Relaxed structures: Fm-3m Au(111) on P4/mmm PdHg(110)

9 cells of Au(111) on 4 of PdHg(110), with [1-10] along [1-10]; the film is strained by +0.4% and −1.8% in the plane and +1.0% along its normal. The learned potential PET-MAD placed the film on the substrate, for up to three pairs of terminations. DFT then relaxed up to 6 Å on each side of the interface, with the rest of the substrate held and the rest of the film rigid, and the same atoms of each slab alone.

The interface (Au45Hg24Pd24), relaxed in r2SCAN+rVV10:
93
Lattice="0 8.5698 0 -7.5815 -4.2849 0 0 0 38.4" pbc="T T F"
Hg -5.692 -0.002 7.695
Hg -1.901 -0.002 7.695
Hg -5.692 4.283 7.695
Hg -1.901 4.283 7.695
Pd -3.798 -2.142 8.049
Pd -3.798 2.143 8.049
Pd -0.008 2.143 8.049
Pd -0.008 6.428 8.049
Hg -5.69 -2.143 10.043
Pd -3.795 0 10.025
Pd -0.004 0 10.025
Hg -5.69 2.142 10.043
Hg -1.9 2.142 10.043
Pd -3.795 4.285 10.025
Pd -0.004 4.285 10.025
Hg -1.9 6.427 10.043
Pd -3.794 -2.144 12.163
Hg -5.689 -0.001 12.158
Hg -1.898 -0.001 12.158
Pd -3.794 2.141 12.163
Pd -0.003 2.141 12.163
Hg -5.689 4.284 12.158
Hg -1.898 4.284 12.158
Pd -0.003 6.426 12.163
Hg -5.682 -2.138 14.283
Pd -3.795 0.001 14.293
Pd -0.005 0.001 14.287
Hg -5.684 2.14 14.279
Hg -1.902 2.146 14.283
Pd -3.788 4.286 14.29
Pd -0.002 4.285 14.297
Hg -1.903 6.425 14.28
Pd -3.791 -2.136 16.408
Hg -5.654 0.01 16.446
Hg -1.911 -0.002 16.417
Pd -3.785 2.144 16.409
Pd -0.004 2.165 16.363
Hg -5.674 4.283 16.399
Hg -1.929 4.29 16.448
Pd -0.005 6.409 16.359
Pd -7.574 4.234 18.384
Hg -5.758 -2.104 18.546
Pd -7.581 0.056 18.486
Pd -3.886 4.296 18.535
Pd -3.701 0.033 18.57
Hg -5.692 2.109 18.574
Hg -1.802 2.179 18.57
Hg -1.907 6.402 18.588
Au -5.223 0.249 20.919
Au -0.067 6.029 20.859
Au -2.652 -1.124 21.045
Au -0.103 3.08 20.95
Au -5.108 3.195 21.027
Au -2.546 4.563 20.954
Au -5.083 -2.604 21.105
Au -0.107 0.291 21.063
Au -2.718 1.672 21.065
Au -6.86 0.246 23.331
Au -6.86 -2.604 23.41
Au -4.325 -1.176 23.412
Au -1.802 0.241 23.418
Au -4.354 1.662 23.4
Au -6.855 3.078 23.372
Au -1.793 3.095 23.381
Au -4.301 4.522 23.417
Au -1.775 5.95 23.366
Au -6.014 -1.232 25.75
Au -3.487 0.196 25.75
Au -6.014 1.624 25.75
Au -0.959 1.624 25.75
Au -3.487 3.052 25.75
Au -6.014 4.481 25.75
Au -0.959 4.481 25.75
Au -3.487 5.909 25.75
Au -0.959 7.337 25.75
Au -5.167 -2.663 28.148
Au -2.64 -1.235 28.148
Au -5.167 0.193 28.148
Au -0.113 0.193 28.148
Au -2.64 1.622 28.148
Au -5.167 3.05 28.148
Au -0.113 3.05 28.148
Au -2.64 4.478 28.148
Au -0.113 5.907 28.148
Au -6.847 -2.659 30.605
Au -4.32 -1.231 30.605
Au -6.847 0.197 30.605
Au -1.793 0.197 30.605
Au -4.32 1.626 30.605
Au -6.847 3.054 30.605
Au -1.793 3.054 30.605
Au -4.32 4.482 30.605
Au -1.793 5.911 30.605

The strained slab of Fm-3m Au(111) alone (Au45), relaxed in r2SCAN+rVV10:
45
Lattice="0 8.5698 0 -7.5815 -4.2849 0 0 0 23.04" pbc="T T F"
Au -5.148 -2.547 6.735
Au -2.621 -1.118 6.736
Au -5.148 0.31 6.736
Au -0.093 0.31 6.735
Au -2.621 1.739 6.735
Au -5.148 3.167 6.735
Au -0.093 3.166 6.735
Au -2.62 4.595 6.735
Au -0.094 6.023 6.736
Au -6.822 -2.55 9.148
Au -4.295 -1.122 9.148
Au -6.822 0.307 9.148
Au -1.767 0.306 9.148
Au -4.295 1.735 9.148
Au -6.822 3.163 9.148
Au -1.767 3.163 9.148
Au -4.295 4.592 9.148
Au -1.767 6.02 9.148
Au -5.989 -1.156 11.523
Au -3.462 0.272 11.523
Au -5.989 1.701 11.523
Au -0.935 1.7 11.523
Au -3.462 3.129 11.523
Au -5.989 4.557 11.523
Au -0.935 4.557 11.523
Au -3.462 5.985 11.523
Au -0.935 7.414 11.523
Au -5.143 -2.587 13.92
Au -2.615 -1.159 13.92
Au -5.143 0.27 13.92
Au -0.088 0.27 13.92
Au -2.615 1.698 13.92
Au -5.143 3.126 13.92
Au -0.088 3.126 13.92
Au -2.615 4.554 13.92
Au -0.088 5.983 13.92
Au -6.823 -2.583 16.378
Au -4.296 -1.155 16.378
Au -6.823 0.274 16.378
Au -1.769 0.274 16.378
Au -4.296 1.702 16.378
Au -6.823 3.13 16.378
Au -1.769 3.13 16.378
Au -4.296 4.559 16.378
Au -1.769 5.987 16.378
